Relaxed structures: I4/mmm MoSi2(001) on P63/mmc VP(10-10)

2 cells of MoSi2(001) on 1 of VP(10-10), with [100] along [1-210]; the film is strained by −1.9% and −3.1% in the plane and +1.3% along its normal. The learned potential PET-MAD placed the film on the substrate, for up to three pairs of terminations. DFT then relaxed up to 6 Å on each side of the interface, with the rest of the substrate held and the rest of the film rigid, and the same atoms of each slab alone.

The interface (6 Mo, 10 P, 12 Si and 10 V atoms), relaxed in r2SCAN+rVV10:
38
Lattice="3.1373 0 0 0 6.1953 0 0 0 38.4" pbc="T T F"
P 1.565 1.548 6.944
V 3.133 0.105 8.01
V 3.134 2.99 8.011
P 1.567 4.646 8.691
P 0 1.548 9.775
V 1.567 3.119 10.608
V 1.567 6.171 10.607
P 3.137 4.646 11.51
P 1.569 1.549 12.403
V 0 0 13.308
V 0 3.098 13.308
P 1.569 4.646 14.214
P 0.001 1.549 15.124
V 1.569 0.012 16.005
V 1.569 3.086 16.005
P 0.001 4.647 16.868
P 1.57 1.549 17.901
V 0.001 3.168 18.614
V 0.001 6.125 18.615
P 1.57 4.647 19.803
Si 0.002 0.112 21.104
Si 0.002 2.987 21.104
Mo 1.57 4.647 22.428
Mo 1.57 1.549 22.566
Si 0.002 3.115 23.769
Si 0.002 6.179 23.769
Si 1.57 1.549 25.105
Si 1.57 4.647 25.113
Mo 0.002 0 26.442
Mo 0.002 3.098 26.442
Si 1.57 1.548 27.736
Si 1.57 4.646 27.736
Si 3.136 3.095 29.058
Si 3.136 6.192 29.058
Mo 1.567 1.546 30.309
Mo 1.567 4.643 30.309
Si 0 3.094 31.603
Si 0 6.191 31.603

The strained slab of I4/mmm MoSi2(001) alone (6 Mo and 12 Si atoms), relaxed in r2SCAN+rVV10:
18
Lattice="3.1373 0 0 0 6.1953 0 0 0 24" pbc="T T F"
Si 0.001 3.096 6.812
Si 0.001 6.194 6.812
Mo 1.57 1.547 8.072
Mo 1.57 4.645 8.072
Si 0.001 3.096 9.353
Si 0.001 6.194 9.353
Si 1.569 1.549 10.67
Si 1.569 4.647 10.67
Mo 0 0 11.999
Mo 0 3.098 11.999
Si 1.569 1.549 13.294
Si 1.569 4.646 13.294
Si 3.135 3.095 14.615
Si 3.135 6.193 14.615
Mo 1.565 1.546 15.866
Mo 1.565 4.644 15.866
Si 3.136 3.094 17.161
Si 3.136 6.191 17.161
